Relaxed surfaces of Y4RuCd (F-43m)

Miller indices refer to the conventional cell with roughly a = 13.6 Å. A slab's termination, or an adsorbate's site, needn't be the most stable one. Unless it was free, the lattice is the bulk crystal's, which may come from another functional.

A (111) slab (8 Cd, 8 Ru and 32 Y atoms), relaxed in r2SCAN with the first 20 atoms held:
48
Lattice="9.6309 0 0 -4.8154 8.3406 0 0 0 29.3424" pbc="T T F"
Y 0 3.45 11.868
Y -1.828 6.616 11.868
Y 1.828 6.616 11.868
Cd 1.527 0.881 13.684
Cd 8.104 0.881 13.684
Ru 0 5.56 13.657
Cd 4.815 6.578 13.684
Y 4.815 0.677 13.829
Y 2.994 3.832 13.829
Y 6.637 3.832 13.829
Y 0 3.412 15.514
Y -1.861 6.635 15.514
Y 1.861 6.635 15.514
Cd 0 0 16.177
Y 2.988 1.725 16.747
Y 6.643 1.725 16.747
Y 4.815 4.891 16.747
Ru -2.136 4.327 17.145
Ru 2.136 4.327 17.145
Ru 0 8.027 17.145
Y 1.834 1.059 7.719
Y 7.797 1.059 7.719
Y 4.815 6.223 7.719
Cd 4.815 2.78 8.363
Y -1.873 4.479 8.924
Y 1.873 4.479 8.924
Y 0 7.723 8.924
Ru 0 2.45 9.237
Ru -2.693 7.115 9.237
Ru 2.693 7.115 9.237
Y 0 0 10.643
Y 2.993 1.728 10.864
Y 6.638 1.728 10.864
Y 4.815 4.884 10.864
Y 0 5.56 18.459
Y 0 2.067 18.78
Y -3.025 7.307 18.78
Y 3.025 7.307 18.78
Y 4.815 0.712 19.734
Y 3.024 3.814 19.734
Y 6.607 3.814 19.734
Cd 0 3.818 21.38
Cd -1.509 6.431 21.38
Cd 1.509 6.431 21.38
Ru 4.815 2.78 21.451
Y 2.031 1.172 21.693
Y 7.6 1.172 21.693
Y 4.815 5.996 21.693

A (111) slab (8 Cd, 8 Ru and 32 Y atoms), relaxed in r2SCAN with the first 21 atoms held:
48
Lattice="9.6309 0 0 -4.8154 8.3406 0 0 0 30.0133" pbc="T T F"
Cd 4.815 2.78 11.959
Y -1.828 4.505 12.529
Y 1.828 4.505 12.529
Y 0 7.671 12.529
Ru 0 2.466 12.927
Ru -2.68 7.107 12.927
Ru 2.68 7.107 12.927
Y 0 0 14.334
Y 2.994 1.728 14.5
Y 6.637 1.728 14.5
Y 4.815 4.884 14.5
Y 0 3.45 15.514
Y -1.828 6.616 15.514
Y 1.828 6.616 15.514
Cd 1.527 0.881 17.33
Cd 8.104 0.881 17.33
Ru 0 5.56 17.303
Cd 4.815 6.578 17.33
Y 4.815 0.677 17.474
Y 2.994 3.832 17.474
Y 6.637 3.832 17.474
Y 1.962 1.133 7.823
Y 7.669 1.133 7.823
Y 4.815 6.075 7.823
Ru 0 0 9.253
Cd 4.815 0.999 9.483
Cd 3.273 3.671 9.483
Cd 6.358 3.671 9.483
Y 0 3.359 9.772
Y -1.907 6.661 9.772
Y 1.907 6.661 9.772
Y 1.869 1.079 11.297
Y 7.761 1.079 11.297
Y 4.815 6.182 11.297
Y 0 3.433 19.134
Y -1.842 6.624 19.134
Y 1.842 6.624 19.134
Cd 0 0 19.928
Y 3.015 1.741 20.394
Y 6.616 1.741 20.394
Y 4.815 4.859 20.394
Ru -2.145 4.322 20.913
Ru 2.145 4.322 20.913
Ru 0 8.038 20.913
Y 0 5.56 21.925
Y 0 2.282 22.252
Y -2.839 7.199 22.252
Y 2.839 7.199 22.252

A (100) slab (8 Cd, 8 Ru and 32 Y atoms), relaxed in r2SCAN with the first 19 atoms held:
48
Lattice="9.6309 0 0 0 9.6309 0 0 0 28.1048" pbc="T T F"
Cd 1.527 4.815 11.486
Cd 8.104 4.815 11.486
Y 4.815 4.815 11.736
Y 2.988 1.828 12.565
Y 6.643 1.828 12.565
Y 2.988 7.803 12.565
Y 6.643 7.803 12.565
Y 0 0 13.394
Cd 0 3.289 13.645
Cd 0 6.342 13.645
Ru 4.815 2.68 14.46
Ru 4.815 6.951 14.46
Y 2.955 4.815 14.655
Y 6.676 4.815 14.655
Y 4.815 0 15.15
Y 1.822 1.822 15.97
Y 7.809 1.822 15.97
Y 1.822 7.809 15.97
Y 7.809 7.809 15.97
Y 1.652 0 7.762
Y 7.979 0 7.762
Ru 0 2.224 8.041
Ru 0 7.407 8.041
Y 0 4.815 8.222
Y 2.842 2.915 9.154
Y 6.789 2.915 9.154
Y 2.842 6.716 9.154
Y 6.789 6.716 9.154
Y 4.815 0 9.967
Ru 2.227 0 10.51
Ru 7.404 0 10.51
Y 0 1.833 10.587
Y 0 7.798 10.587
Y 0 4.815 16.917
Y 4.815 2.928 17.235
Y 4.815 6.703 17.235
Ru 2.775 4.815 17.823
Ru 6.855 4.815 17.823
Cd 3.174 0 18.221
Cd 6.456 0 18.221
Y 0 0 18.406
Y 1.86 2.887 19.352
Y 7.771 2.887 19.352
Y 1.86 6.744 19.352
Y 7.771 6.744 19.352
Y 4.815 4.815 19.962
Cd 4.815 1.511 20.194
Cd 4.815 8.12 20.194

A (110) slab (12 Cd, 12 Ru and 48 Y atoms), relaxed in r2SCAN with the first 24 atoms held:
72
Lattice="9.6309 0 0 0 13.6201 0 0 0 28.2198" pbc="T T F"
Y 0 0.82 12.465
Y 4.815 2.576 12.465
Ru 2.68 5.3 12.465
Ru 6.951 5.3 12.465
Y 0 5.99 12.465
Y 2.955 8.126 12.465
Y 6.676 8.126 12.465
Y 4.815 11.044 12.465
Cd 1.527 11.295 12.465
Cd 8.104 11.295 12.465
Cd 0 9.136 13.992
Y 2.994 0 14.287
Y 6.637 0 14.287
Y 1.828 3.405 14.293
Y 7.803 3.405 14.293
Y 4.815 5.494 14.326
Ru 4.815 8.32 14.601
Ru 0 1.51 15.145
Y 0 12.304 15.42
Y 1.822 6.81 15.459
Y 7.809 6.81 15.459
Y 2.988 10.215 15.453
Y 6.643 10.215 15.453
Cd 4.815 2.326 15.754
Y 0 11.419 6.68
Y 1.913 1.228 7.497
Y 7.718 1.228 7.497
Y 4.815 7.369 7.6
Y 4.815 12.549 7.559
Y 0 4.18 7.901
Cd 3.297 4.401 7.854
Cd 6.334 4.401 7.854
Ru 2.185 12.267 8.005
Ru 7.446 12.267 8.005
Cd 4.815 2.149 9.078
Ru 0 1.761 9.348
Y 2.91 10.14 9.469
Y 6.721 10.14 9.469
Y 1.929 6.729 9.668
Y 7.702 6.729 9.668
Y 0 12.428 9.74
Ru 4.815 8.11 10.023
Y 3.062 13.57 10.564
Y 6.569 13.57 10.564
Y 1.849 3.308 10.652
Y 7.782 3.308 10.652
Y 4.815 5.415 10.656
Cd 0 9.082 10.951
Y 1.846 1.39 17.244
Y 7.785 1.39 17.244
Y 4.815 12.791 17.225
Y 0 4.305 17.291
Cd 3.265 4.471 17.295
Cd 6.366 4.471 17.295
Y 4.815 7.551 17.259
Y 0 9.277 17.303
Ru 2.188 12.16 17.51
Ru 7.443 12.16 17.51
Cd 4.815 2.276 18.909
Y 0 12.326 19.029
Y 1.933 6.827 19.147
Y 7.698 6.827 19.147
Y 3.046 10.095 19.082
Y 6.585 10.095 19.082
Ru 0 1.628 19.504
Ru 4.815 7.834 19.842
Y 2.878 13.616 20.025
Y 6.753 13.616 20.025
Y 1.777 3.377 20.176
Y 7.854 3.377 20.176
Y 4.815 5.318 20.169
Cd 0 9.31 20.324

A (331) slab (16 Cd, 16 Ru and 64 Y atoms), relaxed in r2SCAN with the first 39 atoms held:
96
Lattice="9.6309 0 0 4.8154 20.99 0 0 0 27.9517" pbc="T T F"
Cd 3.289 4.365 11.918
Cd 6.342 4.365 11.918
Y 9.631 12.403 11.936
Y 7.803 17.256 11.949
Y 11.459 17.256 11.949
Y 9.631 4.121 11.976
Y 2.988 10.362 12.383
Y 6.643 10.362 12.383
Y 1.861 1.281 12.645
Y 7.77 1.281 12.645
Y 6.637 13.944 12.736
Y 12.625 13.944 12.736
Y 9.631 20.192 13.135
Y 1.822 7.046 13.158
Y 7.809 7.046 13.158
Ru 6.951 19.52 13.294
Ru 12.31 19.52 13.294
Ru 4.815 8.713 13.646
Cd 4.815 2.614 13.899
Y 4.815 16.869 13.918
Cd 9.631 9.647 14.052
Y 9.631 15.16 14.321
Y 4.815 6.025 14.562
Ru 9.631 1.96 14.68
Cd 8.104 12.098 15.043
Cd 11.157 12.098 15.043
Y 1.828 4 15.074
Y 7.803 4 15.074
Y 4.815 11.854 15.1
Y 4.815 20.136 15.06
Y 7.803 18.095 15.507
Y 11.459 18.095 15.507
Y 2.955 9.014 15.77
Y 6.676 9.014 15.77
Y 2.994 0.687 15.861
Y 6.637 0.687 15.861
Y 9.631 6.935 16.26
Y 6.637 14.78 16.282
Y 12.625 14.78 16.282
Cd 9.631 8.397 7.852
Y 4.815 20.361 8.137
Y 9.631 11.618 8.403
Ru 4.815 7.159 8.676
Y 4.815 4.577 8.895
Y 3 9.42 8.871
Y 6.631 9.42 8.871
Y 9.631 17.303 9.045
Cd 6.342 17.597 9.049
Cd 12.92 17.597 9.049
Y 1.816 2.642 9.332
Y 7.814 2.642 9.332
Y 7.719 14.466 9.505
Y 11.543 14.466 9.505
Y 1.916 6.244 9.597
Y 7.715 6.244 9.597
Ru 7.521 11.709 10.144
Ru 11.74 11.709 10.144
Y 4.815 12.392 10.061
Y 7.735 20.328 10.209
Y 11.527 20.328 10.209
Ru 9.631 0.892 10.281
Y 9.631 9.121 10.795
Cd 4.815 15.716 10.779
Cd 4.815 1.885 10.865
Y 4.815 7.377 11.246
Ru 9.631 15.282 11.295
Y 4.815 19.286 11.494
Ru 2.575 6.32 16.696
Ru 7.056 6.32 16.696
Ru 9.631 16.714 17.031
Cd 9.631 10.238 17.111
Cd 4.815 17.283 17.233
Y 9.631 1.817 17.343
Y 4.815 3.267 17.282
Y 9.631 13.743 17.418
Ru 4.815 9.605 17.923
Y 9.631 19.627 18.022
Cd 6.321 19.738 18.037
Cd 12.941 19.738 18.037
Y 4.815 6.646 18.092
Y 2.969 11.653 18.222
Y 6.662 11.653 18.222
Y 1.775 4.589 18.722
Y 7.856 4.589 18.722
Y 2.034 8.276 18.81
Y 7.597 8.276 18.81
Ru 7.432 14.146 19.041
Ru 11.83 14.146 19.041
Y 7.724 16.799 18.986
Y 11.537 16.799 18.986
Y 4.815 14.567 19.42
Y 2.453 1.329 19.59
Y 7.177 1.329 19.59
Ru 9.631 2.758 19.768
Cd 4.815 3.716 20.156
Y 9.631 13.834 20.615
